Relaxed structures: Fm-3m GeTe(100) on F-43m GaSb(110)

3 cells of GeTe(100) on 2 of GaSb(110), with [011] along [1-10]; the film is strained by +2.8% and −3.1% in the plane and +0.2% along its normal. The learned potential PET-MAD placed the film on the substrate, for up to three pairs of terminations. DFT then relaxed up to 6 Å on each side of the interface, with the rest of the substrate held and the rest of the film rigid, and the same atoms of each slab alone.

The interface (22 Ga, 24 Ge, 22 Sb and 24 Te atoms), relaxed in r2SCAN+rVV10:
92
Lattice="4.3202 0 0 0 12.2194 0 0 0 60.48" pbc="T T F"
Sb 2.155 1.736 7.32
Sb 2.155 7.846 7.32
Ga 4.313 0.458 8.1
Ga 4.313 6.568 8.1
Ga 2.165 3.026 9.658
Ga 2.165 9.136 9.658
Sb 0.003 4.568 9.785
Sb 0.003 10.677 9.785
Ga 0.003 0.015 11.928
Sb 2.163 1.552 11.893
Ga 0.003 6.124 11.928
Sb 2.163 7.662 11.893
Ga 2.16 3.055 14.074
Sb 0 4.582 14.074
Ga 2.16 9.165 14.074
Sb 0 10.692 14.074
Ga 0 0 16.234
Sb 2.16 1.527 16.234
Ga 0 6.11 16.234
Sb 2.16 7.637 16.234
Ga 2.16 3.055 18.394
Sb 0 4.582 18.394
Ga 2.16 9.165 18.394
Sb 0 10.692 18.394
Ga 0 0 20.554
Sb 2.16 1.527 20.554
Ga 0 6.11 20.554
Sb 2.16 7.637 20.554
Ga 2.16 3.055 22.715
Sb 0 4.582 22.715
Ga 2.16 9.165 22.715
Sb 0 10.692 22.715
Sb 2.176 1.506 24.858
Ga 0.004 6.134 24.867
Sb 2.166 7.658 24.898
Ga 0.019 12.207 24.876
Ga 2.159 3.067 26.979
Sb 0.006 4.558 26.982
Ga 2.211 9.199 27.071
Sb 0.051 10.713 27.061
Ga 0.04 6.117 29.096
Ga 4.308 0.043 29.209
Sb 2.148 1.629 29.17
Sb 2.205 7.624 29.22
Ge 3.121 11.214 31.221
Te 0.002 4.996 31.558
Ge 2.367 2.869 31.65
Ge 2.511 7.298 31.979
Te 0.183 9.163 32.321
Te 0.043 1.031 32.436
Ge 4.063 1.028 35.221
Te 2.227 7.14 35.232
Ge 4.11 9.206 35.17
Te 2.2 3.084 35.268
Te 2.197 11.214 35.273
Ge 4.102 5.094 35.371
Te 0.046 1.035 38.18
Ge 2.206 3.072 38.18
Te 0.046 5.108 38.18
Ge 2.206 7.145 38.18
Te 0.046 9.181 38.18
Ge 2.206 11.218 38.18
Ge 0.046 1.035 41.158
Te 2.206 3.072 41.158
Ge 0.046 5.108 41.158
Te 2.206 7.145 41.158
Ge 0.046 9.181 41.158
Te 2.206 11.218 41.158
Te 0.046 1.035 44.136
Ge 2.206 3.072 44.136
Te 0.046 5.108 44.136
Ge 2.206 7.145 44.136
Te 0.046 9.181 44.136
Ge 2.206 11.218 44.136
Ge 0.046 1.035 47.113
Te 2.206 3.072 47.113
Ge 0.046 5.108 47.113
Te 2.206 7.145 47.113
Ge 0.046 9.181 47.113
Te 2.206 11.218 47.113
Te 4.259 1.035 50.142
Te 4.259 5.108 50.142
Te 4.259 9.181 50.142
Ge 2.312 3.075 50.243
Ge 2.312 7.148 50.243
Ge 2.312 11.222 50.243
Ge 0.229 1.041 52.923
Ge 0.229 5.114 52.923
Ge 0.229 9.187 52.923
Te 2.068 3.07 53.096
Te 2.068 7.143 53.096
Te 2.068 11.216 53.096

The strained slab of Fm-3m GeTe(100) alone (24 Ge and 24 Te atoms), relaxed in r2SCAN+rVV10:
48
Lattice="4.3202 0 0 0 12.2194 0 0 0 34.56" pbc="T T F"
Te 0.138 1.027 6.837
Te 0.138 5.1 6.837
Te 0.138 9.173 6.837
Ge 2.013 3.063 7.053
Ge 2.013 7.136 7.053
Ge 2.013 11.21 7.053
Ge 4.252 1.025 9.652
Ge 4.252 5.098 9.652
Ge 4.252 9.171 9.652
Te 2.29 3.061 9.79
Te 2.29 7.134 9.79
Te 2.29 11.207 9.79
Te 0.085 1.023 12.811
Ge 2.245 3.059 12.811
Te 0.085 5.096 12.811
Ge 2.245 7.133 12.811
Te 0.085 9.169 12.811
Ge 2.245 11.206 12.811
Ge 0.085 1.023 15.789
Te 2.245 3.059 15.789
Ge 0.085 5.096 15.789
Te 2.245 7.133 15.789
Ge 0.085 9.169 15.789
Te 2.245 11.206 15.789
Te 0.085 1.023 18.767
Ge 2.245 3.059 18.767
Te 0.085 5.096 18.767
Ge 2.245 7.133 18.767
Te 0.085 9.169 18.767
Ge 2.245 11.206 18.767
Ge 0.085 1.023 21.745
Te 2.245 3.059 21.745
Ge 0.085 5.096 21.745
Te 2.245 7.133 21.745
Ge 0.085 9.169 21.745
Te 2.245 11.206 21.745
Te 4.298 1.022 24.773
Te 4.298 5.096 24.773
Te 4.298 9.169 24.773
Ge 2.351 3.063 24.874
Ge 2.351 7.136 24.874
Ge 2.351 11.209 24.874
Ge 0.268 1.029 27.554
Ge 0.268 5.102 27.554
Ge 0.268 9.175 27.554
Te 2.107 3.057 27.728
Te 2.107 7.131 27.728
Te 2.107 11.204 27.728
